Relaxed structures: YCu3Ga2

In YCu3Ga2, one Cu atom in 18 (8-fold site) was replaced by Zn or Ag. All runs used one cell of 36 atoms, in which the atoms and the lattice relaxed.

YCu3Ga2 (Cmmm), relaxed in PBEsol:
{"group": "Cmmm", "cell": {"a": 5.162, "b": 8.662, "c": 4.075}, "sites": [["Cu", "2c", 0, 0.5, 0.5], ["Cu", "4i", 0, 0.3381, 0], ["Ga", "4f", 0.25, 0.25, 0.5], ["Y", "2a", 0, 0, 0]]}

YCu3Ga2 (Cmmm), relaxed in HSE06:
{"group": "Cmmm", "cell": {"a": 5.218, "b": 8.812, "c": 4.136}, "sites": [["Cu", "2c", 0, 0.5, 0.5], ["Cu", "4i", 0, 0.3367, 0], ["Ga", "4f", 0.25, 0.25, 0.5], ["Y", "2a", 0, 0, 0]]}

Zn substituting for Cu (8-fold site) in YCu3Ga2 (Cmmm), 1 in 18, relaxed in r2SCAN:
{"group": "Cmmm", "cell": {"a": 8.763, "b": 15.587, "c": 8.183}, "sites": [["Cu", "2a", 0, 0, 0], ["Cu", "4i", 0, 0.3336, 0], ["Cu", "4j", 0, 0.3295, 0.5], ["Cu", "8o", 0.1627, 0, 0.2506], ["Cu", "16r", 0.1622, 0.3331, 0.2495], ["Ga", "4e", 0.25, 0.25, 0], ["Ga", "4f", 0.25, 0.25, 0.5], ["Ga", "8p", 0.2499, 0.0834, 0], ["Ga", "8q", 0.2411, 0.4167, 0.5], ["Y", "4l", 0, 0.5, 0.2482], ["Y", "8n", 0, 0.1669, 0.2492], ["Zn", "2d", 0, 0, 0.5]]}

Zn substituting for Cu (8-fold site) in YCu3Ga2 (Cmmm), 1 in 18, relaxed in PBEsol:
{"group": "Cmmm", "cell": {"a": 8.696, "b": 15.511, "c": 8.146}, "sites": [["Cu", "2a", 0, 0, 0], ["Cu", "4i", 0, 0.3336, 0], ["Cu", "4j", 0, 0.329, 0.5], ["Cu", "8o", 0.1627, 0, 0.2506], ["Cu", "16r", 0.1621, 0.333, 0.2495], ["Ga", "4e", 0.25, 0.25, 0], ["Ga", "4f", 0.25, 0.25, 0.5], ["Ga", "8p", 0.2498, 0.0834, 0], ["Ga", "8q", 0.2405, 0.4168, 0.5], ["Y", "4l", 0, 0.5, 0.248], ["Y", "8n", 0, 0.1668, 0.2491], ["Zn", "2d", 0, 0, 0.5]]}

Zn substituting for Cu (8-fold site) in YCu3Ga2 (Cmmm), 1 in 18, relaxed in HSE06:
{"group": "Cmmm", "cell": {"a": 8.846, "b": 15.657, "c": 8.277}, "sites": [["Cu", "2a", 0, 0, 0], ["Cu", "4i", 0, 0.3336, 0], ["Cu", "4j", 0, 0.329, 0.5], ["Cu", "8o", 0.1639, 0, 0.2509], ["Cu", "16r", 0.1637, 0.333, 0.2494], ["Ga", "4e", 0.25, 0.25, 0], ["Ga", "4f", 0.25, 0.25, 0.5], ["Ga", "8p", 0.2499, 0.0833, 0], ["Ga", "8q", 0.2401, 0.4168, 0.5], ["Y", "4l", 0, 0.5, 0.2476], ["Y", "8n", 0, 0.1668, 0.249], ["Zn", "2d", 0, 0, 0.5]]}

Ag substituting for Cu (8-fold site) in YCu3Ga2 (Cmmm), 1 in 18, relaxed in r2SCAN:
{"group": "Cmmm", "cell": {"a": 8.82, "b": 15.557, "c": 8.211}, "sites": [["Ag", "2d", 0, 0, 0.5], ["Cu", "2a", 0, 0, 0], ["Cu", "4i", 0, 0.3325, 0], ["Cu", "4j", 0, 0.3285, 0.5], ["Cu", "8o", 0.1715, 0, 0.2454], ["Cu", "16r", 0.1617, 0.3327, 0.2494], ["Ga", "4e", 0.25, 0.25, 0], ["Ga", "4f", 0.25, 0.25, 0.5], ["Ga", "8p", 0.2493, 0.416, 0], ["Ga", "8q", 0.2383, 0.4166, 0.5], ["Y", "4l", 0, 0.5, 0.2477], ["Y", "8n", 0, 0.1664, 0.2481]]}

Ag substituting for Cu (8-fold site) in YCu3Ga2 (Cmmm), 1 in 18, relaxed in PBEsol:
{"group": "Cmmm", "cell": {"a": 8.753, "b": 15.47, "c": 8.175}, "sites": [["Ag", "2d", 0, 0, 0.5], ["Cu", "2a", 0, 0, 0], ["Cu", "4i", 0, 0.3326, 0], ["Cu", "4j", 0, 0.3281, 0.5], ["Cu", "8o", 0.1714, 0, 0.2454], ["Cu", "16r", 0.1617, 0.3327, 0.2494], ["Ga", "4e", 0.25, 0.25, 0], ["Ga", "4f", 0.25, 0.25, 0.5], ["Ga", "8p", 0.2494, 0.416, 0], ["Ga", "8q", 0.2381, 0.4167, 0.5], ["Y", "4l", 0, 0.5, 0.2474], ["Y", "8n", 0, 0.1662, 0.2483]]}

Ag substituting for Cu (8-fold site) in YCu3Ga2 (Cmmm), 1 in 18, relaxed in HSE06:
{"group": "Cmmm", "cell": {"a": 8.899, "b": 15.647, "c": 8.296}, "sites": [["Ag", "2d", 0, 0, 0.5], ["Cu", "2a", 0, 0, 0], ["Cu", "4i", 0, 0.3325, 0], ["Cu", "4j", 0, 0.3287, 0.5], ["Cu", "8o", 0.172, 0, 0.2459], ["Cu", "16r", 0.1632, 0.3328, 0.2494], ["Ga", "4e", 0.25, 0.25, 0], ["Ga", "4f", 0.25, 0.25, 0.5], ["Ga", "8p", 0.2494, 0.4161, 0], ["Ga", "8q", 0.2388, 0.4166, 0.5], ["Y", "4l", 0, 0.5, 0.2476], ["Y", "8n", 0, 0.1664, 0.2485]]}
